Relaxed structures: Fe3Ta on amorphous HfO2

The learned potential PET-MAD made the oxide and the electrode by melting and quenching. DFT then relaxed the atoms toward forces of 0.1 eV/Å.

A periodic stack of oxide and electrode (Fe68Hf42O84Ta23), relaxed in r2SCAN:
217
Lattice="10.5 0 0 0 10.5 0 0 0 25.4036" pbc="T T T"
O 8.708 2.902 0.204
Hf 3.82 5.576 0.229
Hf 5.294 0.001 0.3
O 6.842 9.055 0.831
O 1.133 2.042 0.941
Hf 6.787 6.905 0.945
O 0.07 7.624 1.09
O 0.579 4.549 1.508
O 8.879 0.575 1.563
O 5.389 5.617 1.58
O 3.359 4.126 1.664
O 4.486 9.307 1.742
O 1.734 9.882 1.68
O 2.979 6.734 1.781
Hf 10.241 9.477 1.922
O 5.868 1.049 2.004
O 8.556 6.366 2.141
Hf 1.833 3.193 2.503
Hf 0.037 6.137 2.493
Hf 2.98 8.615 2.84
O 6.442 7.481 2.868
Hf 6.494 9.481 2.874
Hf 4.104 5.437 3.248
O 8.602 8.843 3.183
Hf 8.814 1.771 3.286
O 0.988 7.726 3.403
Hf 4.798 1.746 3.542
O 0.079 2.804 3.502
O 2.789 1.723 3.568
O 10.289 0.09 3.65
O 5.203 3.75 3.707
O 2.279 4.735 3.962
O 7.462 0.464 4.118
O 7.903 3.329 4.102
Hf 8.091 6.965 4.091
O 4.127 7.299 4.148
O 4.933 10.277 4.084
O 9.689 5.492 4.24
O 2.209 9.638 4.534
Hf 1.189 0.985 4.898
O 6.715 5.907 5.084
O 6.838 8.597 5.137
Hf 8.9 9.85 5.18
O 9.563 1.595 5.345
Hf 9.79 3.715 5.37
O 9.478 7.898 5.423
Hf 1.014 8.209 5.408
O 5.528 1.95 5.495
Hf 6.344 3.906 5.501
O 1.401 2.888 5.727
O 4.42 5.109 5.808
Hf 5.242 7.175 5.944
Hf 5.942 10.455 5.893
O 2.237 6.755 5.954
Hf 2.345 4.726 6.172
O 0.248 10.013 6.191
O 4.56 9.053 6.425
O 8.146 3.746 6.58
O 0.287 4.962 6.697
O 7.837 10.481 6.755
Fe 1.979 2.04 7.367
Fe 2.501 7.585 7.625
Fe 1.674 10.04 7.717
Fe 4.589 4.888 7.848
Fe 10.053 0.517 8.07
Fe 8.202 4.922 8.15
Fe 8.016 2.584 8.359
Ta 4.42 9.619 8.366
Ta 5.138 2.179 8.45
Fe 6.381 6.247 8.601
Ta 7.335 0.194 8.678
Ta 0.253 5.084 8.669
Ta 0.194 7.975 8.819
Fe 2.682 3.581 8.938
Fe 2.851 1.004 9.206
Fe 4.431 7.165 9.223
Fe 0.478 2.47 9.298
Fe 2.434 5.94 9.257
Fe 6.568 8.434 9.48
Fe 6.615 4.234 9.848
Fe 2.533 8.649 9.797
Fe 8.937 9.216 9.935
Fe 9.076 3.845 10.125
Ta 8.511 6.563 10.136
Fe 5.407 0.386 10.233
Fe 4.362 4.855 10.246
Fe 0.708 10.214 10.174
Fe 9.199 1.1 10.441
Fe 4.182 2.479 10.696
Fe 7.032 2.062 10.762
Fe 1.047 7.006 10.84
Fe 4.813 8.81 11.153
Fe 3.261 0.06 11.271
Fe 1.586 1.78 11.29
Ta 5.987 6.484 11.446
Ta 1.828 4.445 11.508
Fe 3.306 6.972 11.468
Ta 7.332 9.701 11.683
Fe 10.054 5.596 11.943
Fe 10.102 2.956 11.997
Ta 9.821 8.228 12.109
Fe 1.662 9.028 12.198
Fe 5.646 3.508 12.278
Ta 7.998 4.266 12.489
Ta 5.251 0.78 12.85
Fe 4.035 5.202 12.752
Ta 10.152 0.511 12.867
Fe 7.84 1.427 12.916
Fe 3.321 2.488 12.872
Fe 7.939 6.764 13.107
Fe 3.765 8.932 13.264
Fe 2.192 0.369 13.448
Fe 5.983 8.229 13.466
Ta 1.804 6.844 13.645
Fe 1.138 2.511 13.79
Fe 6.09 5.316 13.948
Fe 0.086 4.668 14.02
Fe 8.235 8.997 14.126
Fe 2.425 4.37 14.259
Fe 9.888 6.819 14.403
Fe 9.386 2.751 14.625
Fe 4.576 3.45 14.586
Fe 0.069 9.207 14.578
Ta 6.833 2.646 14.781
Fe 3.781 1.003 14.986
Fe 8.709 0.616 15.133
Fe 8.197 5.144 15.18
Fe 2.317 9.153 15.179
Fe 4.081 6.002 15.285
Fe 6.452 7.052 15.514
Fe 4.482 8.436 15.489
Ta 6.339 10.116 15.506
Ta 0.998 0.904 15.734
Fe 1.836 5.594 16.138
Fe 8.603 7.561 16.09
Fe 0.509 3.474 16.25
Fe 0.517 7.779 16.32
Ta 3.035 3.169 16.495
Ta 5.804 4.606 16.593
Fe 5.175 1.736 16.72
Fe 7.51 1.571 16.991
Fe 8.544 3.697 16.997
Fe 2.737 7.614 17.011
Fe 3.732 10.228 16.952
Ta 9.123 9.682 17.089
Ta 10.149 5.676 17.296
Fe 9.981 1.715 17.505
Fe 7.601 6.03 17.625
Ta 5.112 7.511 17.682
Ta 1.456 9.641 17.821
Fe 3.617 5.345 17.865
O 6.137 2.027 18.418
O 8.247 9.757 18.937
Hf 4.211 2.601 19.143
O 5.658 8.828 19.14
Hf 6.452 0.183 19.24
Hf 1.141 3.373 19.224
O 0.256 5.335 19.19
O 2.992 4.362 19.486
O 7.388 6.468 19.474
O 4.77 6.554 19.485
Hf 9.903 10.454 19.802
O 2.471 1.852 19.907
O 10.18 1.969 19.857
O 1.424 9.837 19.966
O 5.397 3.909 20.337
Hf 9.148 5.954 20.254
O 4.777 0.703 20.507
O 9.828 8.24 20.452
Hf 6.268 7.6 20.675
O 7.315 1.337 20.795
O 8.712 4.047 20.852
Hf 4.057 5.389 20.936
Hf 1.3 7.951 21.027
Hf 2.95 0.316 21.127
Hf 6.936 3.25 21.332
O 2.28 6.251 21.31
O 0.995 3.518 21.409
O 7.01 9.356 21.422
O 3.074 8.855 21.729
O 9.773 0.226 21.802
O 10.38 6.161 21.933
O 7.941 6.945 21.91
Hf 9.924 2.331 21.966
O 4.989 6.909 22.09
O 3.429 4.186 22.419
Hf 8.988 8.759 22.401
Hf 6.606 0.485 22.673
O 0.579 8.599 22.742
O 5.528 2.311 22.765
Hf 1.429 4.974 22.762
O 2.604 1.123 22.922
O 7.088 4.543 22.885
O 8.078 2.135 23.037
O 9.904 3.967 23.293
Hf 8.788 5.766 23.452
Hf 3.984 8.101 23.512
Hf 3.746 2.699 23.736
O 5.154 9.81 23.682
O 8.065 10.026 23.682
O 0.113 1.645 24.038
O 2.597 6.561 24.083
O 9.155 7.654 24.1
O 2.083 3.77 24.435
Hf 6.926 3.448 24.549
O 0.242 5.72 24.53
Hf 0.747 7.743 24.629
O 2.467 9.081 24.589
O 6.691 1.284 24.883
O 4.97 3.923 24.877
O 5.093 7.103 24.941
Hf 8.856 0.882 24.957
Hf 1.731 0.457 25.068
O 7.648 5.392 25.138
Hf 0.15 3.547 25.195
O 10.398 9.883 25.249
O 3.666 1.21 25.316

A periodic stack of oxide and electrode (Fe68Hf42O84Ta23), relaxed in r2SCAN:
217
Lattice="10.5 0 0 0 10.5 0 0 0 24.827" pbc="T T T"
Hf 7.661 0.309 0.149
Hf 5.646 3.272 0.108
O 9.622 7.876 0.211
O 4.855 1.28 0.358
O 7.439 2.259 0.558
O 1.207 5.935 1.024
Hf 2.725 7.473 0.964
O 3.966 9.185 1.06
O 9.412 10.266 1.155
O 9.829 3.243 1.528
O 4.128 3.411 1.463
Hf 5.715 8.359 1.525
O 2.403 1.18 1.687
O 7.176 6.905 1.651
Hf 0.312 1.372 1.803
O 6.334 4.221 1.867
O 4.285 6.629 1.941
O 6.645 10.16 1.874
Hf 10.127 8.486 2.239
Hf 4.317 1.508 2.339
O 1.658 8.502 2.29
Hf 7.845 3.009 2.495
Hf 0.266 4.778 2.627
O 9.671 6.51 2.568
Hf 4.415 4.834 2.865
O 2.325 4.739 3.007
O 6.285 1.753 3.246
O 8.835 1.375 3.332
O 0.493 10.464 3.286
O 0.672 2.679 3.53
Hf 7.756 6.395 3.54
O 8.62 4.508 3.619
O 8.659 8.734 3.6
O 3.903 0.033 3.713
O 6.082 8.349 3.657
Hf 7.279 10.464 3.794
O 3.921 2.813 3.953
O 5.958 5.483 4.119
Hf 2.109 9.535 4.233
O 0.701 7.88 4.434
O 3.255 7.798 4.632
Hf 2.131 3.481 4.753
O 0.605 5.074 4.756
Hf 10.331 1.228 4.959
O 2.082 1.488 5.29
O 3.484 5.116 5.286
O 8.534 6.762 5.327
Hf 5.01 8.559 5.333
O 8.648 10.435 5.422
Hf 4.351 1.323 5.501
Hf 1.902 6.505 5.522
O 6.034 10.414 5.456
Hf 9.614 8.46 5.653
O 0.695 9.937 5.751
O 5.645 2.806 5.934
O 9.721 2.969 5.911
Hf 5.499 4.818 6.059
O 3.52 9.84 6.053
Hf 9.462 5.023 6.23
O 5.484 7.08 6.53
O 7.466 4.799 6.55
O 0.184 6.824 6.619
Fe 3.118 4.455 7.208
Ta 8.005 0.254 7.329
Fe 2.296 2.018 7.296
Fe 0.375 0.059 7.551
Ta 9.943 2.34 7.838
Fe 5.308 2.485 7.893
Ta 2.87 9.974 7.933
Fe 1.146 4.164 8.287
Fe 9.228 8.846 8.373
Ta 7.201 4.595 8.527
Ta 5.273 7.094 8.545
Ta 0.298 7.007 8.617
Fe 4.805 4.794 8.854
Fe 7.876 2.364 9.121
Fe 9.566 4.555 9.054
Fe 7.141 8.873 9.078
Fe 3.155 3.129 9.224
Fe 6.373 0.659 9.258
Fe 4.039 1.03 9.298
Fe 2.995 8.074 9.315
Fe 0.857 9.313 9.399
Fe 1.376 1.36 9.573
Ta 2.617 5.794 9.564
Fe 9.215 0.33 9.74
Fe 8.178 6.592 9.704
Fe 5.04 9.3 10.049
Fe 5.52 2.893 10.258
Fe 2.945 10.01 10.728
Fe 9.807 2.518 10.762
Fe 1.399 3.654 10.829
Fe 10.342 5.799 10.855
Fe 8.014 4.173 11.08
Ta 9.389 8.399 11.097
Ta 5.937 5.496 11.186
Fe 6.653 7.816 11.177
Fe 7.443 1.823 11.294
Fe 3.756 4.328 11.264
Fe 7.26 9.998 11.251
Fe 1.47 8.013 11.422
Fe 0.769 10.388 11.414
Fe 3.121 1.914 11.529
Fe 5.161 0.762 11.618
Fe 4.004 7.558 11.606
Fe 1.945 5.751 12.087
Fe 9.185 0.437 12.323
Fe 8.247 6.197 12.448
Fe 0.003 4.338 12.681
Fe 5.477 9.278 12.78
Ta 0.814 1.743 12.911
Ta 5.39 2.984 12.886
Fe 10.369 6.828 13.128
Fe 2.521 3.657 13.242
Ta 8.565 2.933 13.312
Ta 2.894 10 13.301
Fe 6.154 7.156 13.4
Fe 7.138 0.691 13.505
Ta 4.073 5.712 13.545
Fe 8.036 8.853 13.466
Fe 2.129 7.516 13.753
Ta 0.15 9.334 13.847
Fe 6.781 4.884 13.96
Fe 3.303 1.803 14.316
Fe 1.448 5.32 14.508
Fe 5.169 0.436 14.578
Fe 4.209 8.227 14.636
Fe 9.41 5.104 14.725
Fe 9.323 0.826 14.924
Fe 0.506 3.147 14.862
Fe 7.986 7.003 15.029
Fe 6.938 2.671 15.112
Fe 4.603 3.887 15.064
Fe 1.29 0.79 15.249
Fe 0.221 7.246 15.447
Fe 6.318 8.869 15.465
Fe 5.519 6.325 15.598
Fe 2.073 8.719 15.918
Fe 7.17 0.61 16.109
Fe 2.927 6.278 16.079
Ta 9.117 3.079 16.341
Ta 2.446 2.954 16.447
Fe 7.129 4.72 16.398
Fe 5.098 2.131 16.491
Ta 3.669 10.47 16.455
Fe 0.7 4.957 16.782
Ta 8.716 9.107 16.848
Fe 9.243 6.188 16.862
Fe 4.336 7.886 17.066
Ta 4.784 4.625 17.365
Ta 0.878 10.247 17.357
Ta 6.907 7.081 17.616
O 7.78 0.138 17.94
Ta 0.674 7.512 17.932
O 9.188 2.66 18.347
Hf 7.182 2.119 18.417
O 1.989 2.961 18.442
O 4.331 10.41 18.544
O 5.203 2.804 18.668
O 5.125 7.873 18.885
Hf 3.412 1.607 19.02
Hf 8.678 4.869 18.994
Hf 6.204 9.684 18.979
O 4.857 5.248 19.216
O 1.887 6.234 19.19
O 1.456 0.553 19.271
O 7.407 6.402 19.416
Hf 0.324 2.409 19.568
O 0.015 4.386 19.794
Hf 3.742 6.781 19.923
O 10.126 7.774 19.875
O 7.458 3.54 20.035
O 6.691 0.975 20.095
Hf 0.323 9.656 20.438
O 9.647 0.93 20.562
Hf 5.439 3.789 20.587
Hf 0.574 6.137 20.744
O 2.143 8.187 20.669
Hf 8.173 7.678 20.82
O 3.891 2.489 20.876
O 6.57 8.992 20.884
O 9.032 5.758 21.196
O 1.243 2.494 21.33
O 3.822 5.075 21.375
O 6.274 5.329 21.628
Hf 7.834 1.325 21.768
O 4.44 7.541 21.811
O 9.296 9.115 21.833
O 1.497 5.112 22.11
Hf 2.773 3.483 22.319
O 1.174 10.098 22.27
O 6.565 2.862 22.382
O 9.155 2.88 22.354
Hf 7.951 4.497 22.47
Hf 2.587 8.313 22.608
O 0.565 7.376 22.729
O 7.402 7.353 22.684
Hf 5.885 8.912 22.855
Hf 0.374 1.879 23.048
O 6.692 0.265 23.078
Hf 4.912 5.863 23.069
O 4.006 9.69 23.166
O 2.663 1.731 23.325
O 9.145 0.592 23.45
O 4.224 4.064 23.696
Hf 10.313 9.301 23.676
O 0.982 3.581 23.908
O 9.185 5.411 23.926
Hf 0.697 5.607 23.942
O 2.89 6.628 23.86
O 6.673 5.019 24.124
O 5.415 7.347 24.372
O 1.786 8.935 24.474
Hf 2.947 0.314 24.629
Hf 7.825 6.836 24.592
O 0.795 0.718 24.704
O 7.1 8.885 24.676

A periodic stack of oxide and electrode (Fe68Hf42O84Ta23), relaxed in r2SCAN:
217
Lattice="10.5 0 0 0 10.5 0 0 0 24.7362" pbc="T T T"
Hf 0.758 4.407 0.236
O 1.158 0.871 0.343
O 6.397 1.017 0.265
Hf 6.052 9.58 0.777
O 9.606 5.899 1.012
O 1.645 6.18 1.013
O 7.081 7.845 1.004
O 8.187 2.355 1.313
O 4.876 2.831 1.338
O 2.57 3.818 1.294
O 7.069 5.319 1.315
O 4.261 6.219 1.313
O 2.045 8.888 1.412
O 3.812 0.208 1.686
Hf 10.098 1.213 1.685
Hf 0.278 7.711 1.739
O 10.401 3.4 1.784
O 9.897 9.545 1.809
Hf 8.54 4.224 2.138
Hf 6.371 1.769 2.27
O 5.117 8.628 2.327
Hf 5.932 6.764 2.45
O 7.187 10.413 2.448
Hf 3.28 2.174 2.476
O 1.443 1.327 2.767
Hf 2.76 5.524 2.756
Hf 3.305 8.937 2.973
O 1.757 7.494 3.215
O 7.097 3.259 3.381
O 9.71 7.522 3.468
O 9.534 0.961 3.624
O 7.288 7.944 3.567
Hf 8.692 9.511 3.584
O 4.874 1.496 3.679
O 3.417 3.815 3.678
O 4.102 6.819 3.749
O 8.996 5.018 3.867
O 6.349 5.676 4.223
O 1.441 5.351 4.388
O 2.804 10.132 4.447
Hf 1.028 0.805 4.697
O 0.799 2.874 4.835
Hf 8.094 6.646 4.805
O 0.183 9.396 4.785
Hf 0.867 7.535 5.045
Hf 6.449 3.85 5.277
Hf 10.098 4.3 5.389
O 7.77 9.96 5.408
Hf 4.481 0.546 5.504
O 5.004 9.085 5.499
Hf 2.589 3.789 5.589
O 2.828 1.768 5.704
O 8.448 3.111 5.689
Hf 4.763 7.004 5.735
O 4.529 4.63 5.838
O 9.865 6.487 5.847
O 6.079 1.89 5.949
O 2.672 7.4 5.964
O 6.834 7.426 6.191
Hf 8.303 1.163 6.327
O 10.336 0.984 6.368
O 1.142 4.648 6.794
Ta 6.509 9.218 7.143
Fe 8.026 4.155 7.448
Fe 10.074 5.784 7.686
Fe 6.781 6.218 7.724
Ta 4.719 4.821 7.908
Ta 2.544 7.059 7.951
Ta 5.879 1.852 8.086
Fe 3.148 1.987 8.06
Ta 0.218 0.357 8.184
Fe 3.747 10.078 8.234
Ta 1.519 3.986 8.637
Fe 8.189 10.215 8.718
Fe 4.675 7.799 8.84
Ta 9.828 8.188 8.83
Fe 8.477 1.953 8.989
Fe 8.452 6.221 9.301
Fe 7.029 8.085 9.376
Fe 1.721 8.845 9.432
Fe 9.622 4.074 9.465
Fe 5.807 10.115 9.528
Fe 0.895 6.241 9.655
Ta 7.16 4.177 9.82
Fe 3.158 5.228 9.833
Fe 0.303 2.116 9.853
Fe 2.009 0.645 10.043
Fe 4.264 1.358 10.121
Fe 4.733 3.604 10.105
Fe 5.424 6.061 10.332
Fe 3.738 9.616 10.619
Fe 6.494 1.964 10.72
Fe 10.113 10.252 10.722
Fe 2.485 2.894 10.974
Fe 8.73 8.328 11.034
Fe 9.701 5.716 11.232
Ta 3.129 7.308 11.187
Fe 7.563 10.389 11.154
Fe 8.848 2.132 11.373
Fe 0.483 7.785 11.384
Fe 5.672 8.383 11.351
Fe 7.349 6.437 11.606
Fe 0.242 3.561 11.739
Fe 1.565 5.433 11.904
Fe 5.356 0.252 12.044
Fe 1.799 9.52 11.974
Fe 6.116 4.446 12.209
Fe 3.76 4.789 12.158
Fe 3.064 0.87 12.312
Fe 4.639 2.581 12.34
Fe 0.625 1.162 12.359
Fe 8.391 4.314 12.584
Fe 5.074 6.666 12.938
Fe 7.365 8.553 12.961
Fe 8.794 0.356 13.112
Fe 9.35 7.087 13.095
Fe 6.98 2.205 13.19
Fe 3.929 9.095 13.243
Fe 10.393 9.215 13.4
Ta 2.091 2.908 13.719
Fe 9.587 2.535 13.784
Ta 1.865 7.622 13.841
Fe 6.537 0.05 13.986
Ta 10.467 5.041 13.989
Fe 2.596 5.234 14.221
Fe 5.088 4.057 14.338
Ta 7.307 6.177 14.345
Fe 2.085 10.402 14.403
Ta 4.369 1.315 14.558
Fe 5.692 8.457 14.61
Fe 7.778 3.673 14.945
Fe 10.42 0.598 14.984
Ta 8.397 9.132 15.232
Ta 4.331 6.359 15.33
Fe 9.786 7.081 15.402
Fe 8.026 1.216 15.523
Fe 1.118 4.069 15.996
Fe 0.689 8.927 15.958
Fe 9.856 2.623 16.117
Fe 1.78 1.818 16.18
Ta 3.589 8.958 16.198
Fe 5.905 10.341 16.214
Ta 3.56 3.818 16.442
Fe 6.332 4.918 16.379
Ta 1.547 6.405 16.374
Ta 9.094 5.054 16.553
Ta 6.232 2.411 16.754
Ta 6.344 7.604 16.866
Fe 3.93 0.958 16.959
Fe 9.301 8.165 17.433
Fe 1.868 10.354 17.403
Ta 9.689 0.221 17.524
Fe 7.408 9.738 17.756
O 4.5 7.878 17.889
O 3.697 4.182 18.448
O 1.808 6.343 18.415
O 6.619 6.295 18.403
O 9.257 4.638 18.532
O 6.792 2.583 18.609
Hf 0.791 4.528 18.665
O 0.639 10.114 19.003
Hf 3.561 2.213 19.059
Hf 7.318 4.491 19.149
Hf 0.978 8.101 19.103
O 1.504 2.788 19.206
O 9.161 1.267 19.34
Hf 4.204 6.059 19.338
O 9.547 7.522 19.32
Hf 4.667 9.479 19.259
O 6.755 9.936 19.569
Hf 7.553 7.782 19.652
O 2.897 8.479 19.867
Hf 0.518 1.257 20.227
Hf 7.26 1.402 20.246
O 2.602 0.86 20.349
O 5.125 1.454 20.275
O 5.575 4.916 20.345
O 5.482 7.665 20.317
O 0.354 5.078 20.638
O 2.939 5.54 20.678
O 7.98 5.938 20.69
O 7.565 3.314 20.951
O 0.684 7.87 21.242
O 7.754 8.493 21.519
O 4.504 9.735 21.543
O 0.75 2.649 21.643
Hf 9.821 6.311 21.784
O 10.215 0.2 21.851
Hf 3.852 1.15 21.936
Hf 2.406 8.698 21.875
O 3.677 3.136 22.021
Hf 1.963 4.373 21.96
Hf 6.672 4.813 22.075
O 7.591 0.956 22.231
O 3.787 7.38 22.44
Hf 5.673 8.256 22.369
O 2.191 0.102 22.716
Hf 8.734 9.621 22.865
O 8.461 5.223 23.042
O 0.661 5.482 23.148
Hf 0.384 1.569 23.322
O 6.236 6.491 23.251
O 6.128 3.443 23.528
O 3.29 5.126 23.608
O 9.327 7.794 23.607
O 6.873 9.31 23.66
O 1.806 3.09 23.812
O 1.855 8.328 23.82
Hf 7.705 2.088 23.947
O 3.947 1.319 23.969
O 9.647 3.012 23.982
O 9.2 0.534 24.33
Hf 4.007 3.33 24.262
Hf 3.252 6.949 24.404
O 4.442 8.814 24.406
Hf 7.991 6.525 24.536
Hf 2.738 10.164 24.718

A periodic stack of oxide and electrode (Fe68Hf42O84Ta23), relaxed in r2SCAN:
217
Lattice="10.5 0 0 0 10.5 0 0 0 24.7225" pbc="T T T"
O 9.701 0.539 0.051
Hf 5.441 4.73 0.069
Hf 3.074 7.576 0.343
O 4.927 0.565 0.445
Hf 7.365 7.511 0.626
O 1.381 1.688 0.668
Hf 3.385 1.979 0.707
O 8.982 6.149 0.796
O 7.415 0.011 0.924
O 8.851 3.028 0.875
O 3.963 5.917 1.06
O 1.343 6.811 1.25
Hf 7.145 2.04 1.441
O 0.775 9.665 1.546
O 5.229 3.048 1.564
O 6.683 5.621 1.708
O 5.719 8.072 1.777
O 3.234 9.029 1.771
Hf 9.286 9.893 1.827
O 0.375 4.12 2.111
Hf 8.92 4.713 2.185
Hf 2.22 5.287 2.207
Hf 5.088 9.96 2.18
O 2.829 3.357 2.367
O 8.34 8.232 2.377
O 3.477 0.921 2.67
O 8.841 1.017 2.811
O 7.527 3.386 2.935
O 6.079 1.083 3.064
Hf 5.525 6.356 3.212
Hf 1.899 10.047 3.167
Hf 4.576 2.743 3.466
O 3.544 6.159 3.514
O 9.068 5.819 3.863
O 10.351 9.385 3.934
O 1.036 1.199 4.015
Hf 0.982 3.229 3.991
O 1.424 5.246 4.008
O 5.597 4.522 4.123
O 4.887 9.608 4.242
Hf 8.531 7.786 4.317
O 9.557 3.017 4.507
O 6.685 7.267 4.471
Hf 9.514 0.801 4.698
O 2.344 8.932 4.771
O 7.995 9.78 4.832
O 3.19 3.275 4.937
Hf 7.402 3.53 4.936
Hf 6.303 0.274 5.208
O 5.594 2.273 5.171
Hf 2.948 5.345 5.408
O 7.883 1.648 5.702
O 4.337 6.816 5.78
O 0.92 3.975 5.943
Hf 4.034 8.757 5.997
O 9.582 7.539 6.101
Hf 0.846 8.698 6.145
O 7.921 5.017 6.166
O 1.458 6.586 6.177
Hf 9.959 5.472 6.348
O 10.276 0.002 6.516
O 5.941 9.36 6.67
Ta 4.317 2.588 6.782
Fe 7.069 2.033 7.439
Fe 4.837 6.351 7.54
Fe 3.037 0.768 7.597
Ta 1.431 3.408 7.746
Ta 6.759 4.92 7.886
Fe 8.89 9.923 7.983
Fe 3.688 4.438 8.107
Ta 6.905 8.13 8.132
Ta 0.781 0.699 8.212
Ta 1.941 6.445 8.205
Fe 2.573 9.031 8.176
Ta 5.184 0.129 8.273
Fe 9.788 7.633 8.333
Fe 10.447 5.049 8.81
Ta 8.754 3.026 9.017
Fe 4.462 7.95 9.103
Fe 5.837 2.872 9.221
Fe 8.446 6.029 9.309
Fe 7.34 0.605 9.353
Fe 0.682 9.119 9.643
Ta 3.277 2.245 9.722
Fe 9.508 0.61 10.072
Fe 0.576 2.651 10.12
Ta 4.403 5.323 10.229
Fe 8.465 8.692 10.151
Fe 1.791 4.706 10.269
Fe 6.508 6.947 10.312
Fe 2.482 7.507 10.342
Fe 3.454 9.972 10.323
Fe 6.006 9.295 10.518
Fe 7.086 4.595 10.63
Fe 5.363 1.007 10.818
Ta 0.111 6.939 10.826
Fe 1.357 0.641 10.956
Fe 9.632 4.391 11.018
Fe 7.463 2.41 11.327
Fe 5.155 3.32 11.629
Ta 4.485 7.629 11.778
Fe 7.616 0.137 11.889
Fe 8.483 6.325 11.87
Fe 9.991 9.461 11.9
Fe 9.651 1.68 12.117
Fe 2.953 3.622 12.088
Fe 2.03 9.088 12.105
Fe 2.145 6.047 12.234
Fe 3.36 1.223 12.415
Fe 6.251 5.831 12.515
Fe 0.779 3.354 12.594
Ta 7.279 8.363 12.72
Fe 4.756 9.764 12.947
Fe 5.773 1.492 13.064
Fe 8.834 3.913 13.146
Fe 0.927 0.65 13.24
Fe 4.173 5.396 13.342
Fe 10.475 5.624 13.307
Fe 6.548 3.727 13.51
Fe 7.967 1.731 13.807
Fe 9.463 7.686 13.89
Fe 9.201 10.192 14.031
Fe 4.306 3.152 14.104
Ta 2.972 7.587 14.159
Fe 0.821 8.883 14.213
Fe 5.565 7.433 14.319
Fe 2.752 10.148 14.48
Fe 6.611 10.333 14.52
Fe 2.302 2.09 14.641
Fe 10.276 2.451 14.647
Ta 1.987 4.598 14.61
Ta 7.85 5.971 14.608
Fe 4.504 0.991 15
Fe 5.577 5 15.348
Fe 8.117 3.413 15.473
Fe 0.621 6.76 15.547
Fe 7.707 8.619 15.561
Fe 0.776 0.454 15.672
Fe 6.18 2.329 15.691
Fe 4.685 9.116 15.697
Ta 8.626 0.736 16.124
Fe 3.834 6.459 16.101
Fe 10.042 8.87 16.293
Ta 9.982 4.423 16.523
Fe 8.844 6.78 16.642
Fe 1.444 2.716 16.835
Ta 3.81 3.698 16.811
Ta 2.299 8.635 16.772
Ta 6.141 7.167 16.942
Ta 3.182 0.818 17.032
Fe 7.311 4.905 17.047
Fe 1.917 5.399 16.993
Ta 6.138 0.019 17.184
O 0.582 8.96 18.013
O 10.034 3.317 18.196
Hf 0.523 0.425 18.279
O 5.983 1.706 18.495
Hf 7.909 2.416 18.467
O 4.229 4.19 18.73
O 3.2 8.302 18.673
Hf 0.065 7.112 18.757
O 9.141 0.738 18.93
O 7.152 4.213 18.871
O 1.796 5.798 18.905
Hf 3.851 6.32 18.853
O 5.877 6.756 18.904
O 3.576 0.665 19.002
O 6.029 9.603 19.007
O 8.612 7.801 19.291
Hf 1.165 3.912 19.433
Hf 4.588 2.453 19.808
Hf 7.739 5.875 19.756
O 9.778 5.525 19.855
Hf 4.061 9.485 20.041
O 0.967 0.872 20.17
O 0.801 7.977 20.348
Hf 7.392 8.949 20.333
O 7.778 2.052 20.561
O 2.707 2.969 20.616
O 10.38 3.149 20.848
Hf 9.61 1.254 21.049
O 3.793 7.065 20.97
O 7.067 7.162 21.235
O 1.517 5.215 21.292
O 4.291 0.926 21.418
O 5.355 3.344 21.369
O 5.538 9.139 21.47
O 2.677 9.505 21.519
O 7.977 4.693 21.615
O 8.548 9.982 21.606
Hf 2.233 1.216 21.731
Hf 1.875 7.55 21.838
Hf 9.983 4.922 21.864
Hf 7.063 2.948 22.263
O 10.273 6.863 22.434
Hf 5.492 7.185 22.483
O 0.458 0.47 22.581
Hf 2.887 4.413 22.565
O 8.998 2.151 22.886
O 4.686 5.361 22.894
O 6.581 0.926 22.984
O 1.624 2.828 22.965
Hf 4.9 10.32 23.129
O 2.226 6.113 23.561
O 4.185 8.344 23.614
Hf 8.12 10.24 23.617
O 2.963 0.572 23.718
O 6.656 8.836 23.742
O 10.347 4.659 23.867
O 1.462 8.418 23.859
O 6.581 6.282 23.98
O 6.694 3.265 24.266
O 3.719 3.555 24.294
Hf 1.114 10.341 24.348
Hf 10.357 2.666 24.359
Hf 0.014 6.78 24.384
O 9.142 8.526 24.588
